Relaxed structures from a DFT study of the reaction O-ZnEt* + O3 → O-Zn(CH2CH2-OOOH)* (oxidant's insertion; following O-H* + ZnEt2 → O-ZnEt* + C2H6; the grafted Zn is bonded to one O and one OH of the surface) on hydroxylated wurtzite ZnO(0001), with 5.6 bridging OH per nm²

They can include metastable forms and reference structures, such as a clean host or a free molecule. Learned potentials proposed many of the starting structures, and made any amorphous part.

A slab (C2H16O57Zn49), relaxed in r2SCAN+rVV10 with the first 54 atoms held:
124
Lattice="11.174 0 0 -5.587 9.677 0 0 0 27.5" pbc="T T F"
H 0.863 1.576 6
H 6.45 1.576 6
H 0.863 4.802 6
H 6.45 4.802 6
H 0.863 8.027 6
H 6.45 8.027 6
O 0.86 1.577 6.964
O 6.447 1.577 6.964
O 3.672 3.197 6.997
O 9.259 3.197 6.997
O 0.86 4.803 6.964
O 6.447 4.803 6.964
O -1.915 6.423 6.997
O 3.672 6.423 6.997
O 0.86 8.028 6.964
O 6.447 8.029 6.964
O -1.915 9.648 6.997
O 3.672 9.648 6.997
Zn 4.475 1.585 7.592
Zn 10.062 1.585 7.592
Zn 1.898 3.19 7.626
Zn 7.486 3.19 7.626
Zn -1.112 4.81 7.592
Zn 4.475 4.81 7.592
Zn -3.688 6.416 7.626
Zn 1.898 6.416 7.626
Zn -1.112 8.036 7.592
Zn 4.475 8.036 7.592
Zn -3.688 9.642 7.626
Zn 1.898 9.642 7.626
O 4.606 1.587 9.586
O 10.193 1.587 9.586
O 1.752 3.179 9.559
O 7.339 3.179 9.559
O -0.981 4.812 9.586
O 4.606 4.812 9.586
O 1.752 6.405 9.559
O 7.339 6.405 9.559
O -0.981 8.038 9.586
O 4.606 8.038 9.586
O -3.836 9.63 9.559
O 1.752 9.63 9.559
Zn 3.638 3.2 10.166
Zn 9.225 3.2 10.166
Zn -1.949 6.425 10.166
Zn 3.638 6.425 10.166
Zn -1.949 9.651 10.166
Zn 3.638 9.651 10.166
Zn 0.864 1.565 10.272
Zn 6.451 1.565 10.272
Zn 0.864 4.791 10.272
Zn 6.451 4.79 10.272
Zn 0.864 8.016 10.272
Zn 6.451 8.016 10.272
O 3.573 3.193 12.147
O 9.139 3.199 12.105
O -1.967 6.416 12.12
O 3.622 6.454 12.137
O -2.003 9.637 12.126
O 3.592 9.651 12.134
O 6.438 1.544 12.227
O 0.893 1.574 12.249
O 0.914 4.815 12.235
O 6.444 4.788 12.214
O 0.887 8.047 12.222
O 6.478 7.996 12.234
Zn 4.535 1.571 12.726
Zn 10.129 1.605 12.661
Zn -1.019 4.783 12.657
Zn 4.542 4.812 12.705
Zn -1.019 8.04 12.705
Zn 4.573 8.066 12.74
Zn 7.33 3.165 12.916
Zn 7.4 6.365 12.904
Zn 1.808 6.456 12.918
Zn -3.795 9.608 12.929
Zn 1.774 3.197 12.971
Zn 1.791 9.643 12.985
O 10.118 1.701 14.578
O -1.003 4.705 14.568
O 4.484 4.838 14.637
O -1.047 8.027 14.631
O 4.433 1.559 14.657
O 4.625 8.158 14.694
O 7.259 3.143 14.884
O 7.476 6.276 14.888
O 1.879 6.528 14.911
O -3.817 9.551 14.95
O 1.84 9.66 14.973
O 1.729 3.214 15.056
Zn 9.159 3.231 15.308
Zn -1.775 6.36 15.289
Zn 3.774 6.514 15.326
Zn 9.342 0.088 15.364
Zn 0.722 1.509 15.387
Zn 3.693 3.21 15.365
Zn 0.757 4.945 15.448
Zn -1.895 9.595 15.426
Zn 6.432 7.855 15.461
Zn 6.22 1.536 15.565
Zn 6.25 4.755 15.567
Zn 0.682 8.012 15.631
O 5.26 3.201 16.72
O -0.219 6.182 16.676
O 5.396 6.472 16.654
O -0.233 9.593 16.7
O 10.748 0.64 16.895
H -0.82 1.42 17.32
O -1.701 3.485 17.268
H 5.384 6.585 17.609
H -0.417 9.579 17.644
H 5.107 3.22 17.669
H 8.724 3.162 17.781
H 0.793 0.354 17.877
Zn -1.438 5.411 17.856
O -3.051 8.016 17.867
O -2.943 9.479 17.852
O 1.55 0.348 18.554
H 7.487 5.653 19.087
C -2.683 6.073 19.215
C -2.736 7.584 19.211
H -1.764 8.013 19.477
H -3.503 8.004 19.87
H -2.337 5.758 20.205
